Relaxed structures: Cu2Al3 with Pd on 4 of 8 Cu sites

The cell and atoms relaxed within their starting symmetry. The learned potential PET-MAD chose the sites of any additives.

The crystal (Al6Cu2Pd2), relaxed in r2SCAN:
{"group": "C2/m", "cell": {"a": 12.388, "b": 4.179, "c": 7.273, "beta": 125.7}, "sites": [["Al", "2a", 0, 0, 0], ["Al", "2d", 0, 0.5, 0.5], ["Al", "4i", 0.1755, 0, 0.5095], ["Al", "4i", 0.1799, 0.5, 0.0154], ["Cu", "4i", 0.0772, 0, 0.7424], ["Pd", "4i", 0.0748, 0.5, 0.2459]]}
